Relaxed point defects in Ba4HfTi3O12 (I4mm)

Each is one defect in a periodic cell, named by the atoms that it adds and removes. Nearby atoms may have rearranged, and its site needn't be the most stable one. Unless it was free, the lattice is the bulk crystal's, which may come from another functional.

Hf in place of one O atom (Ba16Hf5O47Ti12, charge +6), loosely relaxed in r2SCAN:
80
Lattice="-8.0614 8.0614 0 8.0614 8.0614 0 0 8.0614 -8.185" pbc="T T T"
Ba 2.073 10.089 -8.124
O 3.966 12.001 -8.063
O -4.094 12.184 -8.063
Ba -5.989 14.096 -8.124
Ba 2.095 14.1 -8.147
Ba -2.039 14.177 -8.136
Ba -2.04 18.071 -8.136
Ba 2.096 18.146 -8.147
O 0.045 12.163 -8.034
O -3.979 16.123 -8.022
O 0.045 20.083 -8.035
Ba -2.092 10.642 -7.863
Ba -2.093 21.6 -7.862
O 6.3 16.122 -6.744
Ti 0.141 12.16 -6.167
O -6.057 16.124 -6.249
Ti -4.027 16.126 -6.188
Hf 0.007 16.123 -6.159
O 2.171 16.123 -6.228
Ti 4.043 16.123 -6.232
Ti 0.141 20.086 -6.166
O -3.946 9.99 -6.097
O -0.016 10.152 -6.054
O 8.046 14.033 -6.054
O 4.114 14.19 -6.097
O 3.985 10.06 -6.04
Ti 4.053 11.927 -6.023
O 5.98 11.954 -6.015
O -6.045 12.081 -6.046
O 2.016 12.102 -6.046
O -2.08 12.229 -6.015
Ti -4.008 12.261 -6.023
O -4.076 14.124 -6.04
O 0.055 14.077 -6.042
O -2.047 16.123 -6.028
O 0.055 18.169 -6.043
Hf 0.075 8.062 -5.874
Ba -5.889 10.123 -4.18
Ba 2.171 14.061 -4.179
O -3.853 8.061 -4.097
O 3.759 8.062 -4.103
Ba 1.996 10.138 -4.063
Ba 6.051 10.104 -4.051
Ba -2.011 10.178 -4.077
O -4.05 12.099 -4.086
O 4.011 12.086 -4.086
Ba -6.066 14.048 -4.063
Ba 6.052 14.006 -4.077
Ba -2.01 14.082 -4.051
O 0.156 16.124 -4.074
O -0.067 8.062 -3.957
O 0.009 3.935 -3.879
O 0.008 12.188 -3.877
O -2.312 16.124 -2.449
Ti 3.81 8.062 -2.27
Ti 0.449 16.122 -2.299
Ti -3.836 8.062 -2.212
O 1.913 3.898 -1.959
Ti 0.008 4.237 -2.05
O -3.975 6.124 -2.031
O 0.011 6.058 -2.002
O 3.927 6.074 -2.023
O -5.88 8.061 -2.012
O -1.967 8.061 -1.99
O 1.911 8.061 -1.984
O -3.974 9.999 -2.032
O 3.926 10.049 -2.023
O 0.011 10.064 -2.001
Ti 0.008 11.887 -2.049
Hf -4.053 12.079 -1.993
Hf 4.008 12.105 -1.994
O 1.913 12.224 -1.959
O -1.941 3.995 -1.939
Ti 0.007 8.063 -1.941
O -1.941 12.127 -1.939
O 7.768 9.4 -1.266
O -0.294 14.783 -1.267
Hf 6.326 8.062 -0.647
O 4.309 8.061 -0.108
O -0.012 8.061 -0.025

Hf in place of one Ba atom (Ba15Hf5O48Ti12, charge +2), loosely relaxed in r2SCAN:
80
Lattice="-8.0614 8.0614 0 8.0614 8.0614 0 0 8.0614 -8.185" pbc="T T T"
O 0.308 8.516 -8.125
Ba -2.004 10.084 -8.148
O 0.307 11.648 -8.066
O -4.043 12.1 -8.087
Ba -6.024 14.144 -8.139
Ba -2.028 14.132 -8.149
Ba 2.043 14.081 -8.14
Ba 6.044 14.087 -8.127
O 4.028 16.088 -8.09
Ba -2.034 18.14 -8.136
Ba 2.043 18.141 -8.144
O -0.024 20.136 -8.092
O 4.021 12.142 -8.038
O -4.08 16.092 -8.044
Ti 0.206 11.994 -6.215
O -0.011 13.987 -6.183
Hf -0.009 16.086 -6.163
Ti 4.053 16.147 -6.249
Ti -4.053 16.236 -6.232
Ti 0.072 20.172 -6.248
O -0.009 22.167 -6.163
O -2.026 8.074 -6.128
Hf 0.074 8.124 -6.088
O 4.058 10.065 -6.061
Ti -3.917 12.137 -6.145
O -2.052 12.058 -6.138
Ti 4.108 12.114 -6.127
O 6.002 12.104 -6.079
O -4.031 14.021 -6.055
O -2.076 16.087 -6.079
O 2.055 16.093 -6.096
O 4.022 18.085 -6.12
O -0.036 18.171 -6.071
O 1.941 20.148 -6.107
O 2.027 12.106 -5.978
O 4.04 14.116 -6.046
O 2.108 8.025 -5.949
O -0.015 10.15 -5.824
Ba 2.047 18.142 -4.235
Ba -2.027 6.094 -4.118
Ba -2.016 10.084 -4.091
Ba 2.092 10.088 -4.072
Ba -2.028 14.036 -4.132
Ba -5.988 14.1 -4.107
Ba 2.064 14.106 -4.092
Ba -2 18.157 -4.104
O -0.01 4.104 -4.003
O -4.055 12.009 -4.036
O 4.06 12.09 -4.049
O -0.023 16.038 -4.004
O -0.011 8.017 -3.948
O -4.06 8.14 -3.913
O 4.083 8.059 -3.913
O -0.001 12.15 -3.909
Ti -0.044 4.152 -2.195
Ti -3.966 8.059 -2.074
Ti 4.091 8.06 -2.097
O -7.963 10.084 -2.084
Ti 0.023 12.015 -2.095
Ti -0.06 15.987 -2.142
O -4.083 6.127 -1.974
O 3.985 6.069 -1.975
O -2.117 8.143 -1.966
Ti 0.126 8.11 -2.024
O 1.987 8.059 -1.988
O 4.038 10.014 -1.952
O 0.02 10.068 -2.005
O -1.997 12.02 -1.962
Hf -4.028 12.083 -1.979
O 1.958 12.097 -1.961
Hf 4.029 12.094 -2.009
O 1.918 3.849 -1.884
O -1.935 4.028 -1.937
O 0.017 6.008 -1.935
O 6.081 8.058 -1.932
O -6.154 8.223 -1.917
O -0.003 14.165 -1.902
O -4.402 10.023 -1.667
Hf -6.434 10.01 -0.833
O -0.018 8.063 -0.024

Ti in place of one O atom (Ba16Hf4O47Ti13, charge +2), loosely relaxed in r2SCAN:
80
Lattice="-8.0614 8.0614 0 8.0614 8.0614 0 0 8.0614 -8.185" pbc="T T T"
Ba -6.034 14.098 -8.15
Ba 2.015 14.11 -8.177
O 0.008 16.143 -8.157
Ba -5.898 18.107 -8.164
Ba 1.985 18.11 -8.152
Ba -1.986 18.153 -8.161
Ba -2.011 22.08 -8.154
O 4.03 12.107 -8.111
O -4.002 16.169 -8.099
O 3.872 20.123 -8.089
O 0.011 20.167 -8.121
Ti -0.829 11.479 -7.982
O 3.872 15.969 -7.985
O -0.054 10.257 -6.472
O -2.021 12.087 -6.504
Hf -0.006 8.097 -6.154
Ti -4.031 11.994 -6.175
Ti -4.017 16.06 -6.214
Ti 0.055 20.169 -6.174
O 0 6.041 -6.096
O 2.054 8.137 -6.136
O -4.062 10.131 -6.078
O 4.067 10.134 -6.053
Ti 4.156 12.011 -6.093
O -6.073 12.115 -6.073
O 6.041 12.116 -6.134
O -4.021 14.184 -6.132
Ti 3.968 15.942 -6.085
O 5.959 16.119 -6.058
O -2.068 16.161 -6.051
Hf 0.002 16.18 -6.066
O 0.002 18.23 -6.091
O 2.1 12.126 -6.037
O 0.025 14.109 -6.005
O 4.022 14.103 -6.006
O 2.046 16.13 -5.989
Ti 0.287 12.245 -5.874
Ba -6.02 14.115 -4.174
Ba -1.981 6.062 -4.085
O 3.98 8.04 -4.062
O 0.009 8.178 -4.059
Ba -6.008 10.079 -4.074
Ba -2.009 10.08 -4.127
Ba 2.083 10.065 -4.051
O -3.932 12.123 -4.149
O 7.947 12.085 -4.058
Ba -2.009 14.1 -4.092
O -4.059 8.057 -3.979
Ba 6.061 10.08 -4.039
O -0.068 11.99 -3.969
O 4.138 12.101 -4.035
Ba 2.089 14.133 -3.959
O -0.022 16.246 -3.935
Ti 0.135 4.183 -2.172
Ti 4.016 7.994 -2.247
O 2.005 4.098 -2.098
O 5.954 8.017 -2.07
Ti -3.929 8.083 -2.113
Ti 0.086 8.074 -2.057
O -4.042 6.122 -1.96
O -0.005 6.137 -2.04
O 3.996 6.097 -2.036
O -6.141 8.11 -1.971
O -2.049 8.103 -2.041
O 1.974 8.058 -2.044
O -4.039 10.039 -2.031
O 3.978 9.988 -2.02
O 0.008 10.085 -1.967
Ti 0.033 11.985 -2.017
Hf -3.974 12.097 -2.04
O -1.942 12.115 -1.981
O 1.964 12.101 -2.021
Hf 4.069 12.096 -1.963
O 0.006 14.124 -2.041
Ti 0.052 15.946 -1.985
O -1.959 4.069 -1.608
O -0.06 2.421 -1.371
Ba -2.034 6.256 -0.005
Ba 5.613 9.534 -0.023
O -0.099 16.049 -0.033

Ti in place of one O atom (Ba16Hf4O47Ti13, charge +4), loosely relaxed in r2SCAN:
80
Lattice="-8.0614 8.0614 0 8.0614 8.0614 0 0 8.0614 -8.185" pbc="T T T"
O -0.033 8.11 -8.151
O -0.03 16.078 -8.154
O -3.998 12.132 -8.051
O 4.095 12.09 -8.06
Ba 2.038 14.115 -8.143
Ba 6.024 14.108 -8.113
Ba -6.076 14.163 -8.121
Ba -6.015 18.109 -8.134
Ba -2.037 18.121 -8.114
Ba 1.998 18.072 -8.108
Ba -2.198 14.376 -8.038
O 3.956 16.061 -7.999
O -4.099 16.183 -8.001
Ba 5.835 17.862 -8.01
O -0.947 12.091 -7.306
O 1.998 12.094 -6.181
O -0.007 18.205 -6.155
Ti -0.107 20.15 -6.2
O -0.013 22.106 -6.152
Hf -0.019 8.058 -6.051
Ti 4.086 12.009 -6.074
Ti -4.294 12.08 -6.097
O 6.005 12.092 -6.12
Ti 4.001 15.957 -6.121
Ti -4.06 16.132 -6.129
Hf -0.014 16.125 -6.053
O 1.985 20.167 -6.133
O -2.099 8.048 -6.025
O 2.056 8.047 -6.008
O 4.007 10.105 -6.035
O -3.982 10.217 -6.042
O -3.997 14.128 -6.043
O 4 14.117 -6.03
O -2.091 16.153 -6.033
O 2.06 16.158 -6.009
O 0.017 10.103 -5.931
O 0.017 14.083 -5.936
Ti 0.219 12.088 -5.839
O -0.024 20.152 -4.322
Ba 2.116 6.151 -4.095
O -3.943 12.133 -4.109
O 3.902 12.094 -4.11
Ba 2.126 18.031 -4.107
Ba -2.031 6.023 -4.036
O -4.056 8.05 -3.964
Ba -2.023 10.03 -4.025
Ba 2.039 10.034 -4
Ba 6.029 10.073 -4.034
O -0.066 12.095 -4.001
Ba 2.03 14.138 -3.997
Ba -2.011 14.167 -4.012
O -0.038 7.935 -3.914
O 4.005 8.082 -3.943
O -0.033 16.25 -3.917
Ti 0.576 4.02 -2.595
O 5.852 12.082 -2.287
Ti -3.967 8.071 -2.099
Ti 4.094 8.051 -2.081
O 4.05 6.111 -1.968
O -2.076 8.026 -1.966
O 1.902 7.977 -1.966
O -6.152 8.146 -1.968
O 5.983 8.098 -1.957
Ti 0.047 8.174 -1.966
O -4.005 10.014 -1.985
O -0.01 10.034 -1.977
Hf -3.889 12.097 -1.993
O -1.891 12.094 -1.99
O 1.883 12.095 -1.996
Hf 3.886 12.094 -1.966
O -0.012 14.16 -1.973
Ti 0.048 16.028 -1.962
O -4.126 6.124 -1.923
O 3.93 10.007 -1.903
Ti -0.007 12.093 -1.913
O 2.195 4.02 -1.836
O -0.108 2.396 -1.744
O -0.113 5.628 -1.734
Ti -0.973 4.006 -0.99
O -0.018 12.091 -0.01

Ti in place of one O atom (Ba16Hf4O47Ti13, charge +6), loosely relaxed in r2SCAN:
80
Lattice="-8.0614 8.0614 0 8.0614 8.0614 0 0 8.0614 -8.185" pbc="T T T"
Ba 2.071 10.086 -8.121
O 3.958 11.997 -8.056
O -4.103 12.188 -8.056
Ba -5.99 14.1 -8.12
Ba 2.072 14.076 -8.15
Ba -2.043 14.164 -8.139
Ba -2.043 18.083 -8.139
Ba 2.072 18.169 -8.148
O 0.036 12.148 -8.04
O -3.98 16.123 -8.005
O 0.036 20.098 -8.04
Ba -2.116 10.59 -7.897
Ba -2.116 21.655 -7.896
O 6.444 16.122 -6.939
O 2.163 16.123 -6.259
Ti 4.007 16.123 -6.263
Ti 0.129 12.148 -6.171
O -6.04 16.124 -6.22
Ti -4.017 16.126 -6.18
Hf -0.009 16.123 -6.163
Ti 0.13 20.099 -6.171
O -3.938 9.969 -6.098
O 4.122 14.212 -6.098
O -0.016 5.97 -6.033
O 3.991 10.058 -6.03
O -0.017 10.153 -6.032
Ti 4.062 11.923 -6.032
O 5.975 11.968 -6.019
O -6.052 12.082 -6.047
O 2.009 12.101 -6.047
O -2.086 12.216 -6.018
Ti -4 12.265 -6.032
O -4.071 14.126 -6.03
O 0.046 14.075 -6.048
O -2.048 16.123 -6.023
O 0.046 18.171 -6.048
Hf 0.093 8.062 -5.885
Ba -5.898 10.129 -4.186
Ba 2.162 14.056 -4.185
O -3.86 8.061 -4.096
O 3.814 8.062 -4.053
Ba 2.006 10.129 -4.053
Ba -2.013 10.182 -4.076
O -4.055 12.097 -4.085
O 4.006 12.088 -4.084
Ba 6.049 14.002 -4.075
Ba -6.055 14.056 -4.053
O 0.148 16.123 -4.075
O -0.082 8.061 -3.957
Ba 6.041 10.097 -4.039
Ba -2.02 14.089 -4.039
O 0.003 3.928 -3.875
O 0.002 12.194 -3.874
O -2.275 16.123 -2.353
Ti 0.434 16.123 -2.294
Ti -3.843 8.061 -2.223
Ti 3.823 8.062 -2.208
Ti 0.001 4.237 -2.052
Ti 0.001 11.887 -2.051
O 1.906 3.889 -1.957
O -3.982 6.126 -2.027
O 0.013 6.058 -2.003
O 3.923 6.069 -2.007
O -5.892 8.061 -2.008
O -1.971 8.061 -1.989
O 1.921 8.061 -1.966
O -3.982 9.996 -2.027
O 0.012 10.064 -2.003
O 3.923 10.053 -2.007
Hf -4.059 12.074 -1.994
Hf 4.003 12.11 -1.993
O 1.906 12.232 -1.957
O -1.948 4 -1.946
Ti -0.001 8.063 -1.948
O -1.948 12.122 -1.946
O 7.747 9.37 -1.241
O -0.315 14.813 -1.241
Ti 6.391 8.061 -0.684
O 4.394 8.061 -0.108
O -0.023 8.061 -0.028

Ti in place of one O atom (Ba16Hf4O47Ti13, charge +3, atomic moments summing to 0.8 μB), loosely relaxed in r2SCAN:
80
Lattice="-8.0614 8.0614 0 8.0614 8.0614 0 0 8.0614 -8.185" pbc="T T T"
Ba -6.024 14.102 -8.16
Ba 2.016 14.097 -8.171
Ba -2.044 14.32 -8.179
O 0.008 16.137 -8.173
Ba -5.899 18.109 -8.161
Ba -1.989 18.148 -8.169
Ba 1.994 18.1 -8.159
Ba -2.021 22.088 -8.162
O 4.037 12.108 -8.099
O -4.007 16.167 -8.099
O 3.891 20.122 -8.088
O 0.016 20.165 -8.111
O 3.866 15.961 -7.989
Ti -0.837 11.482 -7.933
O -0.058 10.265 -6.455
O -1.995 12.102 -6.48
Hf -0.01 8.094 -6.159
Ti -4.04 11.99 -6.182
Ti -4.021 16.056 -6.214
Ti 0.065 20.168 -6.236
O -0.001 6.034 -6.089
O 2.048 8.134 -6.134
O -4.06 10.143 -6.086
O 4.072 10.139 -6.054
Ti 4.171 12.009 -6.097
O -6.076 12.118 -6.073
O 6.055 12.121 -6.119
O -4.029 14.184 -6.135
Ti 3.967 15.935 -6.089
O 5.958 16.117 -6.06
O -2.068 16.159 -6.056
Hf 0.004 16.182 -6.068
O 0.001 18.231 -6.095
O 2.098 12.126 -6.03
O 0.043 14.106 -6.001
O 4.021 14.103 -6.007
O 2.049 16.137 -5.993
Ti 0.305 12.258 -5.854
Ba -6.015 14.117 -4.175
Ba -1.995 6.076 -4.087
O 3.98 8.038 -4.063
Ba -6.014 10.075 -4.068
Ba -2.019 10.079 -4.137
Ba 2.089 10.062 -4.066
O -3.948 12.121 -4.146
Ba -2.02 14.094 -4.108
O -4.056 8.058 -3.984
O 0.004 8.171 -4.044
Ba 6.056 10.064 -4.048
O -0.056 11.992 -3.963
O 7.978 12.049 -4.016
O 4.143 12.102 -4.035
Ba 2.101 14.139 -3.962
O -0.026 16.235 -3.938
Ti 0.096 4.201 -2.216
Ti 4.022 7.986 -2.249
O 1.979 4.107 -2.072
O 5.955 8.007 -2.074
Ti -3.926 8.086 -2.116
Ti 0.087 8.085 -2.058
O -4.046 6.123 -1.96
O -0.018 6.118 -2.043
O 3.992 6.097 -2.036
O -6.153 8.105 -1.973
O -2.054 8.108 -2.04
O 1.964 8.056 -2.047
O -4.047 10.038 -2.03
O 3.98 9.99 -2.024
O 0.011 10.085 -1.97
Ti 0.033 11.984 -2.044
Hf -3.989 12.095 -2.048
O -1.945 12.106 -1.977
O 1.965 12.096 -2.016
Hf 4.074 12.096 -1.968
O 0.006 14.104 -2.042
Ti 0.051 15.922 -1.992
O -1.933 4.107 -1.605
O -0.058 2.488 -1.31
Ba 5.62 9.533 -0.034
O -0.099 16.052 -0.037

Ti in place of one O atom (Ba16Hf4O47Ti13, charge +5, atomic moments summing to 0.9 μB), loosely relaxed in r2SCAN:
80
Lattice="-8.0614 8.0614 0 8.0614 8.0614 0 0 8.0614 -8.185" pbc="T T T"
O -0.008 16.168 -8.168
O -0.016 24.139 -8.164
O 4.045 12.092 -8.113
Ba -6.018 14.143 -8.128
Ba 2.034 14.121 -8.142
Ba 6.017 14.06 -8.128
Ba -6.023 18.104 -8.137
Ba 2.052 18.093 -8.115
Ba -2.047 18.167 -8.126
Ba -2.175 14.569 -8.03
O 3.951 16.013 -8.009
O -4.109 16.228 -8.013
Ba 5.864 17.681 -8.01
O -1.383 12.1 -6.899
O -5.919 12.113 -6.242
O 1.988 12.091 -6.205
Ti -0.109 20.151 -6.173
O -3.951 10.194 -6.106
Ti 4.017 12.016 -6.086
Ti -4.127 12.069 -6.126
O 6.05 12.092 -6.11
O -3.967 14.153 -6.097
Ti 3.989 15.936 -6.125
Ti -4.076 16.148 -6.133
O 0.047 18.232 -6.127
O 0.038 22.08 -6.123
Hf 0.007 8.036 -6.035
O 2.069 8.055 -6.023
O 0.044 10.094 -6.001
O 4.011 10.126 -6.047
O 0.053 14.095 -6
O 4.004 14.088 -6.039
O 5.98 16.046 -6.02
Hf 0.013 16.15 -6.035
O 2.079 16.15 -6.024
O -2.069 16.213 -6.028
Ti 0.17 12.089 -5.825
Ba -5.929 10.026 -4.15
O -3.879 12.125 -4.196
O 0.082 20.15 -4.22
Ba -2.049 6.058 -4.057
Ba -2.015 10.039 -4.067
Ba 6.008 10.045 -4.057
O 3.908 12.095 -4.148
Ba -5.937 14.151 -4.142
Ba -2.006 14.153 -4.059
O -4.052 8.059 -3.991
O 4.008 8.072 -3.977
Ba 2.034 10.022 -4.02
O -0.022 12.093 -4.015
Ba 2.027 14.15 -4.017
O -0.025 7.928 -3.915
O -0.022 16.259 -3.915
Ti 0.294 4.021 -2.404
O 5.954 12.085 -2.342
Ti 4.077 8.034 -2.126
Ti -3.984 8.087 -2.135
O -5.987 12.087 -2.116
O -4.104 6.14 -1.967
O 4.026 6.094 -2.009
O 1.9 7.974 -1.986
O 6.002 8.05 -1.989
O -6.161 8.149 -1.987
O -2.06 8.075 -1.996
Ti 0.048 8.254 -1.962
O -4.034 10.032 -2.022
O 3.955 9.989 -1.953
O 0.01 10.081 -2.005
Hf -3.936 12.095 -2.011
O -1.912 12.091 -2.008
O 1.921 12.094 -1.952
Hf 3.946 12.092 -2.043
O 0.007 14.107 -2.002
Ti 0.044 15.935 -1.959
Ti 0.002 12.089 -1.893
O -0.21 2.589 -1.331
O -0.208 5.458 -1.338
Ti -1.404 4.025 -0.616
O -3.607 4.056 -0.037
O -0.016 12.09 0

Ti in place of one Ba atom (Ba15Hf4O48Ti13, charge +2), relaxed in r2SCAN:
80
Lattice="-8.0614 8.0614 0 8.0614 8.0614 0 0 8.0614 -8.185" pbc="T T T"
Ba -1.986 10.101 -8.151
Ba -6.018 14.138 -8.154
Ba 2.041 18.146 -8.155
O -0.034 12.044 -8.076
O -4.028 12.102 -8.101
Ba -2.007 14.109 -8.146
Ba 2.03 14.076 -8.133
Ba 6.024 14.078 -8.129
O -4.084 16.092 -8.068
O 4.012 16.097 -8.107
Ba -2.035 18.143 -8.141
O -0.037 20.138 -8.099
O 4.086 12.158 -8.042
Ti 0.145 12.059 -6.262
Ti 4.059 16.138 -6.268
Ti -4.056 16.231 -6.259
Ti 0.06 20.175 -6.259
Ti -3.947 12.143 -6.152
Hf -0.018 16.098 -6.168
O 6.057 16.146 -6.191
O 0 22.183 -6.184
Hf 0.093 8.152 -6.116
O 4.066 10.082 -6.064
O -2.092 12.081 -6.077
O 2.004 12.134 -6.068
Ti 4.089 12.092 -6.146
O 6.015 12.113 -6.064
O -4.047 14.041 -6.072
O -0.032 14.042 -6.093
O 4.046 14.139 -6.061
O -2.087 16.104 -6.1
O 2.051 16.108 -6.097
O 4.024 18.098 -6.131
O -0.038 18.186 -6.084
O 1.943 20.156 -6.136
O 2.117 8.032 -5.944
O -0.039 10.181 -5.934
Ba 2.048 18.158 -4.272
Ba 6.069 14.128 -4.151
Ba -2.015 10.109 -4.126
Ba 2.069 10.124 -4.12
Ba 6.051 10.113 -4.11
O 4.026 12.101 -4.072
Ba -2.071 14.039 -4.132
Ba -6.01 14.106 -4.126
Ba 2.058 14.109 -4.119
O 0.051 4.066 -3.953
O -0.007 8.059 -3.991
O -4.113 12.015 -4.021
O -0.06 16.069 -4.002
O -4.001 8.126 -3.946
O 4.083 8.058 -3.91
O -0.007 12.145 -3.91
Ti -0.141 15.973 -2.16
Ti -0.026 4.156 -2.119
Ti -3.899 8.036 -2.116
Ti 3.996 8.064 -2.102
Ti 0.009 12.037 -2.104
O -1.941 4.01 -1.996
O 0.057 6.013 -1.988
O 3.943 6.048 -1.977
O -4.062 6.124 -1.99
O -2.05 8.119 -1.989
Ti 0.095 8.137 -2.044
O 1.998 8.076 -2.015
O -6.106 8.2 -2.044
O -7.929 10.02 -2.041
O 4.034 10.014 -1.966
O 0.018 10.061 -2.01
O -2.017 12.007 -1.979
Hf -4.061 12.058 -1.961
O 1.951 12.1 -1.966
Hf 4.029 12.089 -2.029
O 6.083 8.049 -1.918
O -0.009 14.151 -1.91
O 1.9 3.697 -1.734
O -4.374 9.963 -1.714
Ti -6.372 9.754 -1.068
O -0.009 8.056 -0.038
O -7.597 8.529 -0.006

Ti in place of one Ba atom (Ba15Hf4O48Ti13, charge +1, atomic moments summing to 0.9 μB), loosely relaxed in r2SCAN:
80
Lattice="-8.0614 8.0614 0 8.0614 8.0614 0 0 8.0614 -8.185" pbc="T T T"
Ba -1.975 10.095 -8.169
Ba -6.027 14.143 -8.166
Ba -1.998 14.121 -8.155
Ba 2.033 18.15 -8.156
O -4.038 12.089 -8.095
O -0.013 12.069 -8.08
O 4.08 12.148 -8.058
Ba 2.025 14.102 -8.147
Ba 6.056 14.109 -8.139
O -4.06 16.115 -8.082
O 4.027 16.101 -8.091
Ba -2.017 18.148 -8.15
O -0.026 20.154 -8.091
Ti 0.149 12.056 -6.266
Ti -4.058 16.263 -6.268
Hf 0.075 8.129 -6.178
Ti -3.948 12.167 -6.15
Ti 4.101 12.154 -6.152
Ti 4.06 16.181 -6.244
Ti 0.067 20.173 -6.244
O 4.063 10.061 -6.064
O -2.095 12.075 -6.088
O 1.995 12.126 -6.066
O 6.011 12.102 -6.068
O -4.048 14.033 -6.084
O -0.03 14.039 -6.083
O 4.035 14.082 -6.066
O 8.055 14.089 -6.123
O -2.085 16.098 -6.093
Hf -0.015 16.101 -6.143
O 2.056 16.095 -6.094
O 6.024 16.124 -6.126
O 4.021 18.075 -6.113
O -0.036 18.182 -6.085
O 1.945 20.147 -6.115
O 2.097 8.022 -5.986
O -0.048 10.158 -5.978
Ba 2.03 18.145 -4.225
Ba -1.991 6.075 -4.132
Ba -2.009 10.091 -4.117
Ba 2.059 10.11 -4.133
Ba 6.052 10.097 -4.107
O 4.025 12.091 -4.065
Ba -6.018 14.112 -4.118
Ba -2.043 14.074 -4.129
Ba 2.044 14.111 -4.108
O 0.025 4.049 -3.961
O -4.025 8.094 -3.957
O -0.006 8.058 -3.97
O -4.083 12.04 -4.043
O -0.028 16.1 -3.98
O 4.052 8.058 -3.924
O -0.008 12.114 -3.925
Ti -0.029 4.123 -2.12
Ti -3.932 8.031 -2.115
Ti 0.097 8.136 -2.055
Ti 4.031 8.071 -2.111
Ti 0.018 12.056 -2.113
Ti -0.098 16.007 -2.082
O -1.954 4.011 -1.989
O 0.043 6.002 -1.988
O -4.062 6.111 -1.981
O 3.964 6.075 -1.976
O -2.069 8.109 -1.99
O 1.994 8.073 -2.001
O 6.063 8.052 -1.966
O -6.087 8.163 -1.963
O 4.027 10.014 -1.965
O -7.963 10.057 -1.959
O 0.013 10.062 -1.997
O -1.988 12.028 -1.982
Hf -4.024 12.095 -1.989
O 1.951 12.095 -1.971
Hf 4.029 12.086 -2.029
O -0.009 14.132 -1.964
O 1.94 3.799 -1.814
O -4.281 10.006 -1.801
Ti -6.225 9.904 -1.069
O -0.012 8.055 -0.014
O -7.902 8.229 -0.025
